Relaxed structures: amorphous Sb25Ge14Se61

A learned potential made each cell by melting and quenching, and set its density. DFT then relaxed only the atoms.

A cell of the glass (Ge11Sb20Se49), relaxed in r2SCAN-D3:
80
Lattice="13.554 0 0 0 13.554 0 0 0 13.554" pbc="T T T"
Ge 7.713 11.639 0.051
Se 9.892 10.991 0.693
Se 8.751 3.379 0.913
Sb 5.109 5.013 0.867
Ge 0.375 10.1 1.041
Ge 8.549 5.67 1.492
Se 5.986 11.145 1.617
Se 4.512 2.547 1.7
Se 2.883 5.876 1.827
Sb 2.331 0.054 2.126
Se 0.788 2.078 2.12
Sb 11.071 3.11 2.079
Se 2.509 9.98 2.067
Se 10.377 6.928 2.231
Se 10.845 0.56 2.446
Ge 2.592 3.568 2.659
Se 6.632 5.651 2.934
Se 12.583 10.015 3.009
Se 13.356 5.508 3.361
Sb 7.089 8.8 3.694
Sb 1.247 10.136 4.352
Se 10.19 3.625 4.457
Se 1.327 12.877 4.467
Sb 11.101 6.045 4.637
Se 4.694 9.219 4.682
Se 5 0.136 4.77
Sb 3.993 6.728 4.934
Se 2.779 3.609 5.105
Se 8.298 0.824 5.196
Se 8.046 10.694 5.255
Ge 0.934 5.093 5.382
Se 8.005 7.007 5.501
Se 1.703 7.249 6.05
Ge 3.147 13.151 6.095
Sb 7.344 3.059 6.267
Se 12.131 0.777 6.405
Se 11.045 9.337 6.438
Ge 8.749 8.921 6.692
Ge 6.401 13.039 6.73
Se 12.859 4.258 6.83
Ge 9.879 0.84 7.007
Se 5.107 6.383 7.286
Se 4.001 11.446 7.543
Se 0.213 11.022 7.643
Se 2.197 1.067 7.696
Se 5.673 1.838 7.877
Se 9.291 2.971 7.985
Ge 12.18 12.651 8.085
Se 9.761 12.454 8.353
Sb 12.198 8.564 8.608
Se 8.058 8.9 8.956
Sb 7.516 6.347 9.193
Ge 3.746 6.368 9.203
Se 10.799 6.388 9.168
Se 2.844 4.16 9.334
Sb 13.111 5.148 9.311
Sb 2.866 12.865 9.486
Se 2.039 8 9.58
Sb 7.086 1.275 10.077
Se 11.964 2.972 10.096
Se 12.863 13.406 10.243
Se 11.082 9.978 10.484
Se 5.43 6.798 10.83
Se 4.838 0.266 10.986
Sb 13.45 10.98 10.951
Se 6.547 3.514 11.238
Sb 8.808 4.949 11.388
Se 7.023 10.371 11.745
Se 1.895 1.486 11.803
Sb 2.95 3.837 11.908
Sb 2.386 7.899 12.171
Se 3.274 10.318 12.297
Sb 13.106 2.52 12.392
Se 0.621 4.846 12.664
Se 8.078 6.809 13.016
Se 13.515 8.3 13.067
Se 7.9 0.375 13.224
Sb 5.39 9.283 13.395
Se 13.411 12.086 13.373
Sb 10.556 13.384 13.543

A cell of the glass (Ge11Sb20Se48), relaxed in r2SCAN-D3:
79
Lattice="13.4958 0 0 0 13.4958 0 0 0 13.4958" pbc="T T T"
Se 0.047 2.538 0.028
Ge 8.654 10.931 0.492
Se 9.64 2.46 0.557
Se 4.064 7.812 0.819
Se 3.796 4.051 0.907
Se 11.225 6.067 1.154
Sb 5.739 13.353 1.153
Ge 9.266 4.724 1.271
Ge 11.757 2.005 1.554
Se 1.178 10.65 1.687
Sb 1.187 13.281 1.693
Se 12.043 13.169 1.869
Se 6.329 2.224 1.981
Sb 5.608 9.474 2.089
Ge 3.473 5.997 2.184
Se 8.381 11.676 2.781
Se 1.288 6.305 3.145
Se 4.428 12.647 3.297
Sb 1.125 3.23 3.39
Se 12.032 3.352 3.479
Se 7.212 7.899 3.475
Sb 8.294 1.956 3.638
Se 8.527 4.563 3.552
Se 4.727 5.552 4.132
Se 10.781 8.956 4.135
Ge 8.537 9.709 4.149
Se 1.21 0.624 4.284
Sb 3.976 1.362 4.599
Se 4.096 9.6 5.413
Sb 2.575 6.177 5.459
Se 0.484 9.288 5.526
Se 6.649 2.406 5.653
Se 12.082 5.623 5.667
Se 1.841 3.733 6.084
Sb 11.664 10.182 6.252
Sb 2.189 11.226 6.291
Sb 9.847 6.471 6.361
Se 7.993 10.401 6.362
Sb 12.491 2.148 6.505
Se 10.319 0.605 6.634
Ge 5.923 9.222 6.893
Se 3.978 0.295 6.999
Se 6.023 6.849 7.168
Sb 6.644 0.325 7.286
Sb 0.002 6.993 7.757
Se 9.212 4.474 7.924
Se 5.241 3.962 8.137
Se 11.213 8.292 8.095
Se 0.082 0.463 8.184
Ge 11.39 3.618 8.484
Ge 11.279 0.235 8.778
Se 1.679 10.994 8.789
Sb 2.959 4.896 8.953
Se 5.538 9.814 9.157
Ge 6.077 7.488 9.495
Se 12.719 5.274 9.606
Se 10.59 11.671 9.645
Se 6.903 1.076 9.686
Sb 1.724 8.586 9.79
Se 10.799 2.065 10.252
Se 2.294 2.924 10.348
Se 8.264 7.464 10.341
Sb 5.988 3.556 10.572
Se 4.669 6.247 10.916
Sb 8.577 4.991 11.039
Sb 3.457 12.978 11.097
Se 0.091 9.25 11.664
Se 0.957 12.911 11.938
Sb 11.046 12.398 12.136
Se 3.84 10.677 12.287
Sb 12.222 4.784 12.611
Se 1.014 6.045 12.647
Ge 2.063 3.876 12.712
Ge 1.515 10.751 12.831
Se 8.536 12.935 12.758
Se 4.173 1.114 13.011
Se 10.717 10.066 13.25
Se 7.468 5.398 13.44
Se 7.032 9.348 13.425

A cell of the glass (Ge11Sb20Se49), relaxed in r2SCAN-D3:
80
Lattice="13.554 0 0 0 13.554 0 0 0 13.554" pbc="T T T"
Se 7.596 8.172 -0.001
Se 9.05 1.738 0.07
Se 3.735 6.682 0.145
Sb 6.559 10.62 0.282
Se 0.15 8.557 0.494
Se 4.963 0.331 0.705
Se 12.173 12.566 0.795
Se 0.348 4.646 1.259
Sb 10.34 8.011 1.364
Sb 6.047 6.643 1.547
Sb 2.6 8.482 1.597
Sb 8.251 3.464 1.842
Se 1.414 1.801 2.147
Ge 0.276 13.333 2.305
Se 2.165 11.856 2.421
Se 8.625 12.638 2.533
Se 10.574 3.449 2.809
Ge 10.921 12.286 2.795
Sb 3.563 0.49 3.003
Se 8.697 6.861 3.012
Se 5.369 8.585 3.141
Ge 0.196 5.794 3.265
Se 3.82 3.865 3.537
Se 11.864 7.14 3.549
Se 7.205 1.82 3.697
Se 10.918 10.139 3.745
Se 1.995 7.185 3.814
Se 12.422 13.513 4.23
Sb 8.342 10.628 4.304
Ge 10.218 5.346 4.392
Se 5.423 11.981 4.483
Ge 5.786 3.339 4.764
Se 13.37 4.132 4.936
Sb 0.682 10.945 5.11
Se 6.964 5.356 5.169
Sb 5.085 7.19 5.424
Sb 2.622 3.085 5.775
Se 1.919 13.101 6.006
Se 2.774 9.584 6.127
Ge 3.852 11.675 6.264
Ge 6.765 13.272 6.33
Se 8.829 11.814 6.486
Se 4.971 2.342 6.734
Se 6.626 8.757 6.859
Se 12.325 10.586 6.864
Se 2.792 5.327 7.098
Sb 0.208 5.493 7.195
Se 11.182 0.763 7.539
Sb 8.6 7.219 7.63
Se 5.212 12.152 8.071
Se 10.47 4.513 8.299
Se 0.516 3.264 8.495
Ge 11.82 2.649 8.822
Ge 13.405 10.392 8.901
Se 7.027 5.747 9.144
Se 3.668 7.838 9.348
Se 2.038 11.184 9.315
Se 9.516 8.75 9.484
Se 7.939 1.888 9.604
Se 13.276 8.166 9.566
Sb 7.437 10.328 9.754
Sb 10.137 13.548 9.761
Sb 0.844 13.321 10.26
Se 4.143 0.993 10.422
Sb 8.792 4.284 10.359
Se 12.3 11.765 10.599
Sb 3.99 3.598 10.793
Se 11.532 1.819 11.031
Sb 5.647 8.26 11.007
Sb 1.811 8.251 11.109
Se 0.919 5.76 11.426
Se 8.256 11.437 12.036
Sb 6.986 1.339 12.098
Se 6.194 3.849 12.258
Se 4.544 10.314 12.277
Ge 3.263 0.856 12.666
Se 1.586 12.764 12.677
Se 2.47 3.071 12.808
Se 10.861 6.178 13.056
Ge 13.199 6.358 13.338

A cell of the glass (Ge11Sb20Se48), relaxed in r2SCAN-D3:
79
Lattice="13.4958 0 0 0 13.4958 0 0 0 13.4958" pbc="T T T"
Sb 12.377 3.447 0.111
Se 8.388 7.636 0.059
Sb 6.633 5.524 0.15
Se 12.353 6.723 0.391
Se 9.179 12.456 0.51
Se 1.832 9.007 0.648
Se 1.925 0.126 0.74
Se 8.938 3.981 0.694
Sb 10.519 10.34 0.84
Se 5.48 10.231 1.146
Ge 13.019 13.418 1.199
Sb 1.848 3.047 1.268
Se 5.174 3.253 1.529
Ge 7.008 8.522 1.759
Se 12.788 11.197 1.851
Sb 7.561 2.233 2.106
Se 1.913 5.676 2.148
Se 6.045 6.499 2.544
Ge 13.12 6.353 2.6
Se 11.904 1.386 2.683
Sb 9.285 5.593 2.94
Ge 2.74 0.038 3.02
Se 8.188 9.704 3.417
Se 5.031 13.342 3.453
Se 11.732 4.727 3.592
Se 1.99 11.359 3.652
Se 1.877 2.136 3.761
Se 13.239 8.343 3.847
Se 8.196 3.602 4.226
Sb 4.349 11.003 4.638
Se 10.085 12.304 4.778
Ge 11.799 0.42 4.887
Se 1.022 4.997 5.507
Sb 6.987 8.529 5.471
Se 4.851 4.587 5.667
Se 8.903 6.738 5.783
Se 3.287 8.349 5.937
Se 0.295 13.288 6.005
Sb 0.903 7.556 6.102
Se 10.85 2.019 6.375
Se 7.53 10.779 6.682
Ge 2.831 4.47 6.899
Se 3.74 12.173 6.886
Sb 10.985 7.748 7.043
Sb 9.313 13.408 7.015
Sb 6.723 4.745 7.441
Sb 1.793 10.639 7.687
Se 2.62 2.278 7.831
Se 11.752 5.496 8.09
Sb 12.867 0.535 8.343
Se 6.06 7.16 8.271
Se 11.005 12.242 8.583
Sb 5.971 10.967 8.841
Se 5.784 0.034 9.011
Se 2.716 5.655 8.96
Se 9.863 8.818 9.076
Se 5.92 3.454 9.535
Sb 3.224 8.981 9.588
Se 1.13 12.418 9.588
Ge 3.546 3.528 9.66
Sb 7.791 7.622 10.179
Se 0.754 8.427 10.484
Se 8.764 5.239 10.588
Sb 11.293 6.121 10.552
Se 7.693 11.109 10.914
Se 8.755 1.427 11.137
Se 12.776 4.018 11.084
Ge 6.978 13.39 11.082
Se 3.673 10.841 11.401
Ge 10.17 12.928 11.738
Se 3.027 2.99 11.877
Se 11.473 9.893 11.934
Sb 0.482 10.586 11.941
Se 4.449 7.06 12.278
Se 12.418 0.869 12.602
Ge 5.487 2.611 12.564
Se 5.582 0.185 12.966
Sb 1.487 6.657 13.039
Ge 4.021 9.202 13.113

A cell of the glass (Ge11Sb20Se49), relaxed in r2SCAN-D3:
80
Lattice="13.554 0 0 0 13.554 0 0 0 13.554" pbc="T T T"
Se 9.154 8.976 0.242
Se 0.551 4.241 0.331
Ge 11.092 7.417 0.669
Sb 10.141 1.718 0.751
Se 9.353 12.779 0.794
Se 2.924 11.85 0.91
Se 7.407 3.097 1.067
Ge 5.817 1.354 1.332
Ge 0.965 6.382 1.261
Se 0.67 11.512 1.436
Se 3.297 6.393 1.656
Se 3.627 2.126 1.81
Sb 7.415 7.856 1.789
Se 5.624 9.739 1.821
Se 10.154 5.194 1.903
Ge 3.52 13.424 2.625
Se 5.909 13.282 3.064
Se 13.406 7.113 3.174
Sb 8.074 4.287 3.354
Se 12.474 3.46 3.849
Ge 11.492 5.74 4.047
Se 9.054 8.943 3.966
Ge 4.837 9.22 4.029
Se 11.669 11.854 4.033
Se 2.482 9.419 4.214
Sb 9.094 11.597 4.211
Se 9.271 2.203 4.419
Se 2.664 4.181 4.397
Se 2.105 13.385 4.481
Se 5.637 7.156 4.718
Se 5.931 3.449 5.436
Ge 0.548 3.998 5.375
Se 5.51 10.993 5.524
Sb 7.333 1.381 5.981
Sb 2.904 11.286 5.956
Sb 3.558 2.509 6.144
Sb 7.749 8.282 6.237
Ge 11.629 10.894 6.233
Se 12.069 8.606 6.276
Se 8.88 5.98 6.356
Se 0.393 5.946 6.73
Se 9.401 11.599 6.844
Se 0.544 2.225 7.072
Se 13.381 12.009 7.438
Sb 10.978 1.834 7.649
Sb 10.321 7.596 7.967
Se 3.536 4.208 8.2
Se 4.722 0.609 8.414
Se 8.312 2.187 8.357
Se 2.052 9.157 8.541
Se 11.282 4.162 8.734
Sb 0.494 4.287 8.714
Sb 6.88 4.614 8.658
Se 5.537 7.811 8.895
Sb 6.28 12.014 9.051
Ge 0.369 10.641 9.384
Se 11.789 0.535 9.73
Ge 4.165 2.505 9.809
Se 8.59 5.825 10.19
Se 12.013 9.536 10.25
Ge 3.826 8.979 10.255
Se 8.368 12.468 10.474
Sb 7.314 7.986 10.831
Se 6.007 3.485 10.875
Se 4.745 11.187 10.89
Sb 13.233 7.274 10.994
Se 1.268 12.035 11.111
Se 2.33 2.139 11.243
Sb 11.959 2.641 11.232
Se 2.845 6.058 11.246
Se 9.488 2.62 11.998
Se 11.146 6.253 11.986
Se 5.666 0.358 12.766
Sb 7.377 11.949 12.844
Sb 12.832 12.027 12.8
Se 6.133 6.805 12.877
Sb 3.015 4.093 12.955
Sb 3.643 7.88 12.959
Se 0.528 8.286 13.294
Se 12.781 1.052 13.387

A cell of the glass (Ge12Sb20Se49), relaxed in r2SCAN-D3:
81
Lattice="13.6009 0 0 0 13.6009 0 0 0 13.6009" pbc="T T T"
Se 0.7 10.319 0.127
Se 9.635 5.074 0.238
Se 12.237 2.437 0.26
Sb 8.162 11.349 0.521
Se 8.095 8.828 1.037
Se 2.066 6.558 1.128
Se 1.826 0.137 1.207
Ge 9.535 2.753 1.374
Se 4.18 9.961 1.393
Se 5.967 6.298 1.771
Sb 12.731 4.588 1.956
Se 6.758 2.692 2.095
Sb 6.112 8.679 2.711
Sb 3.747 5.352 2.752
Se 9.745 0.063 2.925
Sb 1.733 8.45 2.881
Sb 3.828 12 3.035
Se 12.747 7.75 3.124
Se 6.398 12.209 3.078
Se 1.02 3.363 3.258
Se 11.023 3.863 3.755
Se 13.308 11.543 4.042
Sb 7.402 0.857 4.055
Se 9.946 10.035 4.326
Sb 12.734 1.974 4.401
Se 3.239 7.11 4.579
Ge 12.217 9.455 4.655
Se 6.669 4.946 5.044
Sb 10.381 12.433 5.092
Se 2.115 0.521 5.151
Se 3.299 10.556 5.252
Se 5.012 2.019 5.532
Se 10.059 6.787 5.606
Ge 1.403 11.95 5.711
Se 6.539 8.596 6.248
Se 7.889 12.581 6.218
Ge 7.819 6.606 6.275
Se 9.049 2.61 6.513
Se 12.865 2.844 6.846
Sb 1.676 3.66 6.898
Se 12.783 8.93 6.867
Ge 3.862 0.331 6.98
Sb 6.583 3.41 7.11
Ge 10.679 7.956 7.644
Ge 8.907 0.565 7.675
Se 9.209 9.928 8.039
Se 1.018 11.786 8.022
Se 11.134 13.399 8.134
Sb 2.851 9.177 8.278
Se 4.423 6.899 8.446
Se 0.924 5.538 8.562
Se 8.025 6.014 8.56
Se 2.794 1.983 8.658
Sb 6.823 8.391 8.869
Se 4.778 10.74 9.057
Ge 0.739 0.434 9.252
Se 7.637 0.893 9.605
Ge 11.327 7.046 9.992
Se 10.601 3.513 10.309
Se 12.348 9.451 10.501
Se 11.094 13.288 10.513
Sb 9.753 10.238 10.587
Sb 0.95 4.097 10.692
Ge 3.734 6.957 10.727
Se 1.955 8.505 10.663
Ge 9.535 1.469 10.953
Se 1.94 12.704 10.987
Se 9.376 7.758 11.352
Se 3.25 4.852 11.67
Sb 4.649 10.355 11.703
Se 7.083 11.335 11.668
Se 5.515 7.883 11.959
Se 4.751 0.668 12.238
Se 13.132 5.684 12.239
Ge 11.298 4.151 12.502
Sb 0.27 12.774 12.936
Se 8.612 1.232 13.04
Sb 12.054 9.102 13.165
Sb 2.837 2.027 13.299
Sb 5.747 2.773 13.326
Se 10.745 11.327 13.538
